Relaxed point defects in Bi2Ge2S5 (P-3m1)

Each is one defect in a periodic cell, named by the atoms that it adds and removes. Nearby atoms may have rearranged, and its site needn't be the most stable one. Unless it was free, the lattice is the bulk crystal's, which may come from another functional.

Rh in place of one Ge atom (Bi14Ge13RhS35, charge +3), relaxed in HSE06:
63
Lattice="7.8503 6.7986 0 -1.9626 10.1978 0 0 0 15.6569" pbc="T T T"
S 0.112 0.314 0.07
S 6.175 9.864 0.13
S 4.045 13.801 0.055
Ge 5.772 5.628 1.438
Ge 4.315 8.977 1.409
Rh 0.107 2.243 1.454
Ge -0.011 8.9 1.514
Ge 1.917 5.577 1.607
Ge 1.915 12.455 1.621
Ge 5.745 12.589 1.584
S 0.158 4.316 2.809
S 3.917 4.515 2.84
S 6.133 8.176 2.832
S 1.878 7.631 2.903
S 0.01 11.561 2.871
S 3.891 11.429 3.013
S 5.883 14.49 3.092
Bi 1.986 10.141 4.846
Bi 5.908 10.207 4.841
Bi 1.975 3.328 4.868
Bi 0.034 6.743 4.917
Bi 3.966 6.753 4.884
Bi -1.954 10.156 4.869
Bi 3.99 13.508 4.978
S 0.011 2.203 6.284
S 2.148 5.71 6.343
S 5.981 5.737 6.334
S 0.012 9 6.29
S 3.947 9.064 6.261
S 1.938 12.257 6.323
S 5.898 12.423 6.415
S 3.927 4.641 9.237
S -0.004 4.699 9.325
S 1.835 7.945 9.293
S 5.844 7.986 9.295
S -0.13 11.312 9.264
S 3.909 11.313 9.267
S 5.819 14.773 9.337
Bi 1.935 3.458 10.701
Bi -0.03 6.835 10.746
Bi 3.875 6.806 10.696
Bi 7.798 6.87 10.705
Bi 1.933 10.244 10.718
Bi 3.87 13.635 10.735
Bi 5.806 10.23 10.777
S 5.673 5.548 12.598
S 1.96 5.57 12.631
S 3.935 9.284 12.64
S 0.164 2.391 12.665
S 5.704 12.497 12.73
S 0.039 9.385 12.808
S 1.885 12.393 12.82
Ge 0.199 4.379 14.04
Ge 3.961 4.675 14
Ge 3.849 11.339 13.956
Ge 5.998 7.932 14.248
Ge 1.671 8.12 14.2
Ge 5.781 14.578 14.212
Ge 0.013 11.236 14.333
S 1.755 3.057 15.64
S 4.208 6.826 15.648
S -0.114 7.016 15.63
S 1.66 10.144 15.625

Rh in place of one Ge atom (Bi14Ge13RhS35, charge +2, atomic moments summing to 0.7 μB), relaxed in HSE06:
63
Lattice="7.8503 6.7986 0 -1.9626 10.1978 0 0 0 15.6569" pbc="T T T"
S 4.077 13.834 0.027
S 1.736 3.101 0.113
S 0.002 0.262 0.168
S 6.123 9.889 0.17
Ge 5.857 5.689 1.38
Ge 0.04 8.949 1.44
Rh 0.036 2.244 1.515
Ge 4.247 9.056 1.471
Ge 1.768 12.48 1.542
Ge 5.78 12.596 1.582
Ge 1.957 5.583 1.653
S 0.104 4.334 2.825
S 3.857 4.512 2.93
S 1.893 7.674 2.947
S 6.065 8.152 2.852
S -0.056 11.557 2.876
S 3.963 11.355 3.012
S 5.884 14.493 3.077
Bi 1.98 10.158 4.826
Bi 1.967 3.347 4.877
Bi 0.024 6.754 4.9
Bi 3.94 6.753 4.876
Bi 5.883 10.214 4.863
Bi 3.974 13.516 4.921
Bi 5.878 16.962 4.901
S 0 2.174 6.314
S 5.952 5.688 6.337
S 0.006 9.015 6.286
S 3.907 9.069 6.273
S 1.93 12.289 6.308
S 2.109 5.711 6.354
S 5.874 12.441 6.398
S 0.025 4.587 9.264
S 3.938 4.606 9.274
S 1.903 7.921 9.269
S 5.856 7.947 9.298
S -0.11 11.311 9.308
S 3.916 11.359 9.256
S 5.877 14.808 9.318
Bi 1.923 3.445 10.721
Bi 0.01 6.832 10.72
Bi 3.892 6.802 10.721
Bi 7.833 6.832 10.745
Bi 1.955 10.221 10.738
Bi 5.846 10.226 10.717
Bi 3.892 13.615 10.742
S 0.038 2.455 12.626
S 5.71 5.581 12.641
S 0.093 9.114 12.629
S 1.934 5.601 12.661
S 3.958 9.264 12.654
S 2.021 12.408 12.685
S 5.789 12.491 12.746
Ge 3.868 11.352 13.913
Ge 0.163 4.437 14.014
Ge 4.028 4.696 14.064
Ge 1.718 8.089 14.147
Ge 5.843 14.592 14.183
Ge 5.968 7.959 14.285
Ge -0.035 11.276 14.308
S 4.19 6.791 15.633
S -0.082 7.004 15.628
S 1.669 10.141 15.639

Rh in place of one Ge atom (Bi14Ge13RhS35, charge +1), relaxed in HSE06:
63
Lattice="7.8503 6.7986 0 -1.9626 10.1978 0 0 0 15.6569" pbc="T T T"
S -0.182 6.898 0.093
S 6.248 9.951 0.113
S 1.687 10.204 0.089
S -0.013 0.272 0.21
S 1.685 3.168 0.217
Ge 5.851 5.664 1.428
Ge 0.064 8.92 1.51
Ge 5.988 12.593 1.524
Rh 0.005 2.25 1.575
Ge 1.989 5.392 1.581
Ge 3.971 8.943 1.609
Ge 1.83 12.227 1.567
S 0.063 4.372 2.82
S 2.045 7.917 2.936
S 5.965 8.138 2.919
S 3.82 4.552 3.037
S -0.092 11.513 2.979
S 3.771 11.254 3.085
S 5.865 14.512 3.068
Bi 1.972 3.339 4.924
Bi 3.89 6.728 4.905
Bi 1.963 10.16 4.891
Bi 5.851 10.155 4.887
Bi 3.934 13.507 4.89
Bi 5.839 16.923 4.881
Bi -0.021 6.78 4.968
S -0.054 2.152 6.313
S 5.893 5.649 6.332
S 3.917 9.085 6.332
S 2.029 5.731 6.399
S -0.098 9 6.355
S 1.927 12.393 6.366
S 5.911 12.488 6.396
S 3.955 11.357 9.229
S 0.016 4.581 9.261
S 3.924 4.605 9.261
S 1.899 7.963 9.256
S 5.964 8.028 9.255
S -0.07 11.425 9.293
S 5.897 14.878 9.275
Bi 0.014 0.078 10.707
Bi 1.932 3.484 10.739
Bi 3.916 6.819 10.712
Bi 0.022 6.881 10.723
Bi 5.909 10.231 10.673
Bi 1.984 10.259 10.694
Bi 3.927 13.651 10.699
S 2.023 5.866 12.539
S 0.058 2.441 12.607
S 5.775 5.595 12.589
S 0.14 9.098 12.605
S 3.847 9.214 12.646
S 2.087 12.473 12.646
S 5.761 12.502 12.76
Ge 1.982 8.009 13.856
Ge 3.849 11.428 13.924
Ge 4.159 4.683 14.078
Ge 0.032 4.272 14.219
Ge 5.864 14.542 14.203
Ge 6.023 7.946 14.322
Ge -0.027 11.226 14.278
S 3.99 13.838 15.614
S 4.195 6.826 15.652

Rh in place of one Ge atom (Bi14Ge13RhS35, atomic moments summing to 0.9 μB), relaxed in HSE06:
63
Lattice="7.8503 6.7986 0 -1.9626 10.1978 0 0 0 15.6569" pbc="T T T"
S -0.194 6.632 0.022
S 2.154 10.306 0.046
S 4.118 7.027 0.054
S 1.636 3.191 0.183
S 7.742 7.201 0.153
Ge 5.881 12.452 1.372
Ge 5.809 5.964 1.51
Ge 3.863 9.083 1.458
Rh -0.016 2.271 1.613
Ge 1.954 5.504 1.643
Ge 1.946 12.237 1.557
Ge -0.034 8.971 1.689
S 0.185 4.363 2.924
S 1.909 7.899 2.949
S 3.916 4.688 3.011
S 6.079 7.988 2.951
S 0.077 11.225 2.999
S 6.036 14.806 3.043
S 3.804 11.33 3.127
Bi 1.988 3.396 4.885
Bi -0.013 6.822 4.93
Bi 3.949 6.781 4.94
Bi -1.944 10.181 4.901
Bi 1.999 10.181 4.935
Bi 5.895 10.205 4.925
Bi 3.907 13.564 4.883
S 0.058 2.323 6.342
S 5.901 5.687 6.348
S 2.053 5.651 6.359
S -0.012 8.975 6.405
S 4.046 9.107 6.394
S 2.058 12.448 6.378
S 5.882 12.474 6.354
S -0.082 4.492 9.246
S 3.919 4.485 9.234
S 1.958 7.999 9.243
S 5.954 7.971 9.276
S -0.08 11.312 9.267
S 3.962 11.325 9.27
S 5.868 14.802 9.287
Bi 1.933 3.394 10.686
Bi -0.029 6.842 10.701
Bi 3.921 6.794 10.688
Bi 1.961 10.176 10.728
Bi 5.877 10.197 10.692
Bi 0.011 0.017 10.752
Bi 3.89 13.602 10.754
S 0.098 8.977 12.548
S 5.736 5.629 12.649
S 2.03 5.719 12.578
S 3.772 8.955 12.551
S 1.942 12.642 12.637
S 5.954 12.574 12.633
S 0.089 2.315 12.653
Ge 1.967 7.944 13.823
Ge 3.956 4.556 13.876
Ge -0.077 4.443 14.235
Ge -0.251 11.49 14.235
Ge 5.911 14.434 14.193
Ge 5.884 7.957 14.281
Ge 3.899 11.363 14.271
S 5.888 10.256 15.642
S 4.066 13.433 15.599

Rh in place of one Ge atom (Bi14Ge13RhS35, charge -1), relaxed in HSE06:
63
Lattice="7.8503 6.7986 0 -1.9626 10.1978 0 0 0 15.6569" pbc="T T T"
S 7.794 6.804 -0.002
S 3.997 6.883 0.06
S 1.903 10.04 0.098
S 2.334 3.541 0.187
Ge 5.856 5.919 1.492
Ge 3.947 8.947 1.548
Ge 0.16 9.276 1.627
Ge 2.042 12.568 1.644
Ge 1.884 5.633 1.657
Ge 5.877 12.468 1.809
S 0.02 4.565 3.022
S 5.849 7.809 3.021
S 3.954 4.441 3.094
S 1.936 7.881 3.115
S 0.121 11.242 3.064
S 4.087 11.356 3.099
S 5.894 14.533 3.142
Bi 0.04 6.728 4.932
Bi -1.902 10.176 4.893
Bi 2.013 3.378 4.988
Bi 3.999 6.779 4.954
Bi 1.965 10.18 4.961
Bi 5.933 10.152 4.969
Bi 3.987 13.565 4.986
S 0.043 2.149 6.406
S 2.036 5.575 6.429
S 5.992 5.659 6.402
S 4.008 8.997 6.412
S 0.046 9.06 6.386
S 5.934 12.337 6.44
S 1.95 12.409 6.432
S -0.041 4.458 9.231
S 0.015 11.283 9.243
S 5.905 14.572 9.192
S 3.988 4.459 9.269
S 5.742 7.836 9.285
S 1.922 7.887 9.322
S 3.79 11.227 9.271
Bi 1.908 3.307 10.722
Bi -0.05 6.739 10.665
Bi 5.822 10.134 10.692
Bi 3.863 13.571 10.706
Bi 5.876 16.895 10.706
Bi 3.913 6.782 10.788
Bi 1.9 10.202 10.79
S -0.068 2.115 12.358
S 5.981 5.597 12.524
S 3.947 8.982 12.534
S -0.129 8.996 12.636
S 1.924 12.527 12.57
S 1.765 5.471 12.777
S 6.018 12.262 12.853
Ge 3.947 4.333 14.137
Ge 5.852 15.016 14.13
Ge 0.03 5.034 14.159
Ge 5.637 8.033 14.155
Ge 1.794 8.139 14.246
Ge 3.986 11.443 14.237
Ge 1.341 1.552 14.276
Rh 0.072 3.269 15.635
S 0.096 6.865 15.591
S 5.615 10.036 15.606
S 3.843 13.458 15.634

Rh in place of one Ge atom (Bi14Ge13RhS35, charge -2, atomic moments summing to 0.8 μB), relaxed in HSE06:
63
Lattice="7.8503 6.7986 0 -1.9626 10.1978 0 0 0 15.6569" pbc="T T T"
S 4.006 6.853 0.034
S 5.824 16.864 0.023
Rh 0.107 3.304 0.108
S 1.911 10.031 0.091
S 2.387 3.566 0.217
Ge 5.845 5.868 1.506
Ge 3.95 8.989 1.517
Ge 1.819 5.653 1.602
Ge 0.155 9.222 1.583
Ge 5.839 12.488 1.725
Ge 2.022 12.571 1.651
S 0.034 4.543 2.972
S 5.858 7.785 3.028
S 0.148 11.255 3.033
S 3.97 4.413 3.117
S 1.922 7.861 3.14
S 4.09 11.315 3.093
S 5.879 14.516 3.108
Bi 2.008 3.369 4.949
Bi 0.042 6.706 4.904
Bi 3.994 6.77 4.931
Bi 5.934 10.137 4.937
Bi -1.902 10.156 4.869
Bi 1.964 10.16 4.93
Bi 3.981 13.533 4.969
S 0.056 2.115 6.381
S 2.019 5.565 6.412
S 6.007 5.638 6.376
S 0.053 9.028 6.369
S 4.027 8.99 6.392
S 5.939 12.299 6.43
S 1.945 12.399 6.407
S 5.923 14.63 9.215
S -0.031 4.493 9.262
S 3.947 4.503 9.277
S 5.788 7.844 9.282
S 1.928 7.923 9.312
S 0.007 11.304 9.266
S 3.809 11.268 9.28
Bi 1.919 3.356 10.744
Bi -0.041 6.806 10.695
Bi 5.824 10.176 10.704
Bi 3.874 13.597 10.737
Bi 5.869 16.955 10.732
Bi 3.911 6.789 10.78
Bi 1.902 10.231 10.804
S -0.069 2.181 12.4
S 5.949 5.618 12.535
S -0.069 9.003 12.636
S 3.921 9.014 12.582
S 1.979 12.537 12.588
S 1.875 5.517 12.743
S 5.906 12.316 12.713
Ge 3.933 4.453 14.115
Ge 0.02 4.941 14.101
Ge 1.793 8.139 14.204
Ge 5.627 8.05 14.172
Ge 3.975 11.501 14.173
Ge 5.836 14.923 14.166
Ge 1.245 1.581 14.406
S 0.061 6.86 15.587
S 3.938 13.514 15.623
S 5.618 10.015 15.653

Rh in place of one Ge atom (Bi14Ge13RhS35, charge -3), relaxed in HSE06:
63
Lattice="7.8503 6.7986 0 -1.9626 10.1978 0 0 0 15.6569" pbc="T T T"
S -0.019 6.883 0.039
S 4.027 6.871 0.011
S 5.709 10.028 0.027
S 1.909 9.967 0.103
S 5.777 16.818 0.07
S 2.499 3.486 0.218
Rh 0.226 3.309 0.349
Ge 1.689 5.557 1.526
Ge 5.848 5.855 1.515
Ge 0.155 9.009 1.526
Ge 3.971 9.004 1.495
Ge 5.826 12.547 1.593
Ge 1.987 12.491 1.765
S 0.051 4.433 2.927
S 5.868 7.784 3.032
S 1.93 7.847 3.131
S 0.201 11.316 3.075
S 5.858 14.508 3.085
S 3.985 4.353 3.176
S 4.067 11.255 3.15
Bi 2.013 3.34 4.935
Bi 0.033 6.686 4.877
Bi 3.98 6.741 4.923
Bi -1.913 10.135 4.856
Bi 1.965 10.137 4.898
Bi 5.925 10.114 4.944
Bi 3.98 13.491 4.957
S 0.03 8.967 6.348
S 0.064 2.062 6.372
S 2.008 5.602 6.402
S 6.017 5.627 6.363
S 4.043 8.959 6.392
S 5.966 12.278 6.442
S 1.958 12.382 6.401
S 3.828 4.605 9.218
S -0.068 4.555 9.302
S 5.845 7.845 9.295
S 1.884 7.936 9.349
S -0.02 11.312 9.293
S 3.824 11.283 9.255
S 5.98 14.734 9.302
Bi 1.915 3.442 10.699
Bi 5.788 10.224 10.715
Bi 3.852 13.614 10.708
Bi 3.915 6.785 10.774
Bi 7.828 6.812 10.774
Bi -0.03 6.865 10.822
Bi 1.887 10.234 10.814
S -0.042 2.339 12.51
S 5.901 5.628 12.52
S 5.63 12.417 12.506
S 3.881 9.039 12.638
S 0.023 9.057 12.629
S 2.007 12.57 12.584
S 2.032 5.501 12.72
Ge -0.044 4.54 14.044
Ge 3.945 4.591 14.009
Ge 3.902 11.577 14.041
Ge 1.821 8.123 14.189
Ge 5.638 8.075 14.205
Ge 5.802 14.845 14.26
Ge 1.264 1.584 14.535
S 4.085 13.557 15.602

Ga in place of one Ge atom (Bi14GaGe13S35, charge -1), loosely relaxed in r2SCAN+rVV10:
63
Lattice="7.8503 6.7986 0 -1.9626 10.1978 0 0 0 15.6569" pbc="T T T"
S 2.112 3.556 0.028
S 5.721 10.335 0.019
S 3.97 13.638 0.005
S 5.881 16.76 0.028
Ga -0.023 2.228 1.537
Ge 1.87 5.593 1.513
Ge 3.875 8.936 1.496
Ge 0.021 9.013 1.501
Ge 5.73 12.33 1.537
Ge 6.057 5.588 1.567
Ge 1.894 12.575 1.627
S 0.046 4.54 3.035
S 3.935 4.447 3.069
S 5.907 7.935 3.078
S 1.997 7.956 3.065
S 0.063 11.36 3.065
S 3.964 11.403 3.055
S 5.892 14.785 3.058
Bi 0.034 6.754 4.945
Bi 3.97 6.819 4.949
Bi 1.944 10.182 4.928
Bi 1.973 3.388 4.977
Bi -1.955 10.198 4.963
Bi 5.911 10.177 4.955
Bi 3.95 13.58 4.972
S 2 5.679 6.447
S 5.925 5.694 6.449
S 3.973 9.046 6.437
S 0.045 9.073 6.43
S 1.994 12.46 6.44
S 5.942 12.461 6.444
S 0.017 2.277 6.457
S 3.98 4.545 9.21
S -0.003 4.621 9.193
S 5.825 7.917 9.189
S 1.938 7.96 9.206
S 0.011 11.337 9.181
S 3.916 11.426 9.216
S 5.827 14.716 9.222
Bi 1.945 3.403 10.688
Bi -0.016 6.788 10.695
Bi 3.918 6.812 10.682
Bi 7.818 6.826 10.686
Bi 1.94 10.218 10.672
Bi 5.89 10.223 10.695
Bi 3.914 13.606 10.695
S 0.019 2.315 12.531
S 1.881 5.606 12.598
S 5.928 5.828 12.607
S 4.02 9.075 12.598
S 0.008 9.228 12.585
S 5.955 12.356 12.589
S 1.815 12.49 12.625
Ge -0.043 4.59 13.971
Ge 5.751 7.851 14.037
Ge 0.07 11.256 13.986
Ge 3.808 4.442 14.191
Ge 1.936 7.932 14.239
Ge 3.995 11.237 14.218
Ge 5.816 14.795 14.238
S 0.093 6.854 15.627
S 3.894 6.905 15.608
S 1.967 10.094 15.615

Ga in place of one Ge atom (Bi14GaGe13S35, charge +1), loosely relaxed in r2SCAN+rVV10:
63
Lattice="7.8503 6.7986 0 -1.9626 10.1978 0 0 0 15.6569" pbc="T T T"
S -0.028 6.594 0.005
S 3.866 6.604 0.009
S 1.903 10.4 0.01
S 0.084 0.329 0.143
S 1.836 3.31 0.131
S 6.146 10.169 0.075
Ge 2.024 12.438 1.412
Ga 0.022 2.328 1.5
Ge 2.122 5.717 1.47
Ge 6.092 12.412 1.461
Ge 5.792 5.692 1.611
Ge -0.107 9.236 1.593
Ge 3.906 9.138 1.672
S 5.929 7.957 2.935
S -0.062 4.291 2.969
S 2.046 7.977 3.005
S -0.175 11.273 2.996
S 5.912 14.753 3.033
S 4.031 4.667 3.052
S 3.887 11.175 3.054
Bi 0 6.807 4.902
Bi 5.906 10.183 4.936
Bi 5.88 16.968 4.93
Bi 1.985 3.389 4.952
Bi 3.919 6.797 4.976
Bi 1.998 10.182 4.95
Bi 3.948 13.616 4.956
S 0.077 2.267 6.416
S 1.984 5.629 6.406
S -0.024 8.953 6.393
S 1.986 12.463 6.427
S 5.95 12.462 6.401
S 5.868 5.6 6.454
S 3.896 9.093 6.457
S -0.021 4.482 9.21
S 3.828 4.478 9.223
S 1.942 7.93 9.2
S 5.891 7.982 9.197
S -0.021 11.347 9.242
S 3.884 11.324 9.21
S 5.858 14.738 9.195
Bi 1.941 3.413 10.698
Bi -0.009 6.825 10.684
Bi 3.891 6.809 10.693
Bi 7.848 6.803 10.694
Bi 1.986 10.198 10.705
Bi 5.885 10.179 10.664
Bi 3.913 13.613 10.707
S -0.13 2.174 12.616
S 1.994 5.789 12.58
S -0.043 8.964 12.624
S 3.864 8.977 12.61
S 2.036 12.415 12.59
S 5.868 5.641 12.668
S 5.877 12.59 12.656
Ge 2.069 7.865 13.941
Ge 6.028 14.595 13.993
Ge 4.1 4.639 14.105
Ge 6.04 8.057 14.082
Ge 3.711 11.481 14.106
Ge 0.018 4.537 14.255
Ge -0.037 11.4 14.287
S 3.784 13.511 15.639

Ga in place of one Ge atom (Bi14GaGe13S35, atomic moments summing to 0.7 μB), loosely relaxed in r2SCAN+rVV10:
63
Lattice="7.8503 6.7986 0 -1.9626 10.1978 0 0 0 15.6569" pbc="T T T"
S 1.965 3.473 0.03
S 0.099 6.873 0.002
S 5.859 10.242 0.014
S 3.977 13.658 0.013
S 5.886 16.974 0.032
Ge 1.823 5.538 1.499
Ge 5.983 5.567 1.55
Ge 0.006 9.005 1.496
Ge 3.845 8.965 1.46
Ge 5.739 12.356 1.531
Ga -0.064 2.167 1.613
Ge 1.884 12.523 1.586
S 0.038 4.445 2.934
S 3.956 4.472 3.042
S 5.996 7.969 3.028
S 0 11.429 2.984
S 3.961 11.417 3.037
S 5.891 14.771 3.043
S 1.992 7.975 3.056
Bi 0.029 6.775 4.923
Bi 3.948 6.792 4.909
Bi 1.966 10.169 4.91
Bi 5.887 16.992 4.943
Bi 1.996 3.379 4.971
Bi 5.92 10.191 4.953
Bi 3.939 13.583 4.96
S 0.019 2.282 6.448
S 2.029 5.713 6.412
S 5.922 5.714 6.422
S 0.056 9.027 6.398
S 3.95 9.066 6.391
S 1.99 12.457 6.436
S 5.951 12.475 6.43
S 0.002 4.616 9.214
S 3.964 4.589 9.219
S 1.953 7.974 9.231
S 5.836 7.963 9.219
S 0.004 11.327 9.207
S 3.905 11.386 9.233
S 5.872 14.738 9.238
Bi 1.951 3.416 10.7
Bi -0.015 6.793 10.712
Bi 3.91 6.809 10.696
Bi 7.821 6.818 10.693
Bi 1.931 10.212 10.703
Bi 5.874 10.225 10.707
Bi 3.907 13.613 10.719
S 0.06 2.33 12.583
S 1.936 5.6 12.612
S 5.918 5.74 12.643
S 4.014 9.139 12.621
S -0.044 9.2 12.616
S 1.893 12.52 12.647
S 5.909 12.458 12.627
Ge -0.029 4.499 14.038
Ge -0.054 11.242 14.032
Ge 3.762 4.377 14.118
Ge 5.751 7.846 14.133
Ge 4.019 11.197 14.162
Ge 5.774 14.781 14.168
Ge 1.927 7.914 14.255
S 3.917 6.931 15.619
S 1.992 10.104 15.639

Ga in place of one Ge atom (Bi14GaGe13S35, charge +1), relaxed in HSE06:
63
Lattice="7.8503 6.7986 0 -1.9626 10.1978 0 0 0 15.6569" pbc="T T T"
S 1.95 3.375 0.054
S 6.22 10.232 0.108
S 0.142 0.374 0.194
Ga 0.201 2.43 1.377
Ge 2.054 5.714 1.388
Ge 2.03 12.453 1.411
Ge 6.143 12.255 1.455
Ge -0.213 9.327 1.586
Ge 5.855 5.7 1.768
Ge 3.927 9.052 1.758
S -0.065 4.255 2.921
S 5.828 7.906 3.033
S 2.11 7.975 3.036
S 3.931 11.163 3.029
S -0.192 11.312 2.995
S 5.829 14.89 3.043
S 4.069 4.662 3.084
Bi 0.007 6.798 4.898
Bi 3.919 6.805 4.938
Bi 2.013 10.191 4.882
Bi 3.931 13.633 4.943
Bi 1.979 3.396 4.986
Bi 5.906 10.187 4.974
Bi 5.873 16.977 4.966
S 0.006 8.947 6.326
S 0.08 2.31 6.419
S 1.913 5.648 6.37
S 5.885 5.597 6.426
S 3.891 9.131 6.402
S 1.978 12.469 6.381
S 5.972 12.483 6.361
S 1.946 7.944 9.229
S 5.876 8.005 9.231
S 5.831 14.706 9.228
S 3.815 4.433 9.271
S -0.011 4.48 9.291
S -0.007 11.333 9.303
S 3.856 11.323 9.258
Bi 1.93 3.384 10.738
Bi -0.023 6.827 10.715
Bi 3.872 6.806 10.668
Bi 7.831 6.781 10.697
Bi 1.984 10.183 10.725
Bi 5.89 10.157 10.705
Bi 3.903 13.579 10.69
S 1.99 5.801 12.543
S -0.192 2.147 12.588
S 3.939 8.91 12.601
S -0.113 8.997 12.614
S 2.052 12.397 12.606
S 5.894 5.685 12.694
S 5.909 12.625 12.675
Ge 5.897 7.938 13.904
Ge 2.093 7.741 14.028
Ge 6.033 14.656 13.959
Ge -0.016 4.578 14.193
Ge 4.08 4.58 14.152
Ge 3.687 11.481 14.174
Ge 0.021 11.366 14.263
S 0.07 6.587 15.635
S 3.774 6.606 15.59
S 1.885 10.432 15.647
S 3.724 13.512 15.612

Ga in place of one Ge atom (Bi14GaGe13S35, atomic moments summing to 0.7 μB), relaxed in HSE06:
63
Lattice="7.8503 6.7986 0 -1.9626 10.1978 0 0 0 15.6569" pbc="T T T"
S 1.957 3.502 0.041
S 0.117 6.915 0.027
S -1.946 10.159 0.014
S 5.805 10.25 0.005
S 4.069 13.719 0.029
Ge 3.805 8.961 1.436
Ge 1.819 5.519 1.494
Ge 6.023 5.501 1.542
Ge 0.017 8.926 1.476
Ge 5.727 12.336 1.503
Ga -0.043 2.141 1.636
Ge 1.834 12.543 1.635
S 0.062 4.446 2.933
S 3.96 4.45 3.016
S 6.031 8.003 3.037
S 3.964 11.437 3.018
S 0.04 11.476 2.987
S 5.893 14.774 3.028
S 1.997 7.986 3.05
Bi 0.04 6.769 4.895
Bi 3.955 6.802 4.875
Bi 7.841 6.796 4.916
Bi 1.962 10.162 4.878
Bi 5.929 10.187 4.892
Bi 3.951 13.565 4.928
Bi 2.003 3.386 4.954
S 0.079 9.021 6.337
S 3.964 9.069 6.318
S 0.024 2.289 6.385
S 2.06 5.744 6.364
S 5.942 5.726 6.365
S 2.007 12.465 6.383
S 5.975 12.491 6.37
S 3.976 4.6 9.283
S -0.007 4.652 9.267
S 5.816 7.942 9.27
S 1.95 7.972 9.299
S -0.011 11.307 9.251
S 3.912 11.429 9.291
S 5.871 14.741 9.314
Bi 1.949 3.403 10.721
Bi 3.909 6.802 10.722
Bi 7.81 6.81 10.727
Bi 1.907 10.22 10.738
Bi 5.862 10.241 10.713
Bi -0.028 6.791 10.753
Bi 3.899 13.604 10.781
S 0.056 2.349 12.608
S 1.929 5.536 12.63
S 4.03 9.16 12.631
S -0.013 9.264 12.607
S 5.932 12.419 12.62
S 1.872 12.55 12.626
S 5.91 5.762 12.68
Ge -0.063 4.447 13.997
Ge -0.084 11.23 14.037
Ge 3.683 4.394 14.092
Ge 5.713 7.826 14.155
Ge 4.009 11.118 14.155
Ge 5.736 14.79 14.21
Ge 1.918 7.928 14.281
S 3.895 6.944 15.611
S 2.011 10.047 15.625

Ga in place of one Ge atom (Bi14GaGe13S35, charge -1), relaxed in HSE06:
63
Lattice="7.8503 6.7986 0 -1.9626 10.1978 0 0 0 15.6569" pbc="T T T"
S 2.103 3.564 0.019
S 0.078 6.933 0.02
S 5.625 10.253 0.034
S 4.06 13.682 0.04
S 5.869 16.741 0.007
Ga -0.04 2.217 1.526
Ge 6.073 5.525 1.495
Ge -0.083 8.875 1.498
Ge 3.96 8.985 1.471
Ge 5.676 12.344 1.5
Ge 1.887 5.541 1.616
Ge 1.829 12.55 1.696
S 3.963 11.425 3.025
S 5.916 14.764 2.995
S 3.879 4.447 3.058
S 0.109 4.578 3.059
S 1.954 7.932 3.131
S 5.879 7.992 3.074
S 0.105 11.456 3.104
Bi 0.062 6.766 4.936
Bi 3.945 6.83 4.898
Bi 7.839 6.813 4.929
Bi 1.94 10.178 4.894
Bi 5.894 10.183 4.918
Bi 1.989 3.401 4.974
Bi 3.955 13.572 4.984
S -0.013 2.254 6.401
S 2.011 5.728 6.417
S 5.962 5.71 6.389
S 0.042 9.126 6.374
S 3.991 9.056 6.371
S 2.029 12.479 6.407
S 5.908 12.469 6.409
S -0.001 4.642 9.233
S 5.822 7.891 9.233
S -0.001 11.325 9.219
S 4.014 4.571 9.259
S 1.965 7.976 9.252
S 3.93 11.455 9.272
S 5.853 14.73 9.318
Bi 1.958 3.387 10.683
Bi -0.011 6.782 10.739
Bi 3.94 6.802 10.685
Bi 7.81 6.818 10.728
Bi 1.922 10.204 10.69
Bi 5.89 10.249 10.703
Bi 3.926 13.604 10.765
S 0.061 2.369 12.529
S 6.012 12.355 12.526
S 1.895 5.534 12.634
S 5.92 5.827 12.611
S 4.014 9.115 12.608
S 0.028 9.26 12.567
S 1.808 12.507 12.627
Ge 0.006 4.464 13.882
Ge 0.104 11.247 13.995
Ge 5.708 7.834 14.081
Ge 3.746 4.448 14.162
Ge 3.889 11.082 14.191
Ge 1.913 7.948 14.283
Ge 5.816 14.759 14.256
S 2 10.114 15.54
S 3.929 6.956 15.575

Ru in place of one Bi atom (Bi13Ge14RuS35, charge -1), relaxed in r2SCAN+rVV10:
63
Lattice="7.8503 6.7986 0 -1.9626 10.1978 0 0 0 15.6569" pbc="T T T"
S 5.825 10.389 0.049
S 3.825 13.484 0.098
Ge 1.959 5.669 1.329
Ge 6.065 5.695 1.627
Ge 3.789 9.191 1.55
Ge 5.79 12.265 1.565
Ge 2.065 12.622 1.587
Ge -0.01 2.232 1.784
Ge -0.023 9.137 1.764
S 1.888 8.143 3.032
S 3.934 11.298 2.976
S -0.057 4.327 3.056
S 3.955 4.353 3.108
S 6.21 7.788 3.195
S 5.955 15.069 3.2
S -0.288 11.178 3.287
Ru 5.882 16.97 4.776
Bi 1.943 3.333 5.028
Bi 3.957 6.747 4.962
Bi -0.006 6.818 5
Bi 5.957 10.097 5.038
Bi 1.906 10.168 5.036
Bi 3.932 13.626 5.009
S 0 1.912 6.245
S 6.137 5.808 6.173
S -0.283 9.163 6.196
S 3.857 8.946 6.448
S 2.001 5.691 6.463
S 5.985 12.422 6.455
S 2.004 12.522 6.487
S 3.967 4.527 9.186
S -0.021 4.559 9.195
S 1.954 7.975 9.182
S 5.871 7.963 9.178
S 0.031 11.329 9.165
S 5.799 14.662 9.197
S 3.912 11.351 9.254
Bi 1.981 3.42 10.64
Bi 7.836 6.833 10.612
Bi -0.018 6.799 10.686
Bi 3.921 6.862 10.665
Bi 1.952 10.195 10.699
Bi 5.903 10.225 10.748
Bi 3.911 13.609 10.699
S 0.04 2.188 12.55
S 3.966 9.006 12.541
S 5.999 12.467 12.526
S 1.942 5.644 12.554
S 5.952 5.784 12.585
S 1.78 12.415 12.616
S -0.081 9.15 12.662
Ge -0.036 11.42 13.893
Ge 5.869 7.773 14.049
Ge -0.012 4.753 14.082
Ge 5.926 14.912 14.115
Ge 3.787 4.549 14.184
Ge 2.07 7.941 14.169
Ge 3.95 11.325 14.328
S 2.057 3.606 15.642
S 3.849 6.748 15.579
S 0.119 6.763 15.583
S 2.19 10.106 15.629
S 5.711 16.815 15.634
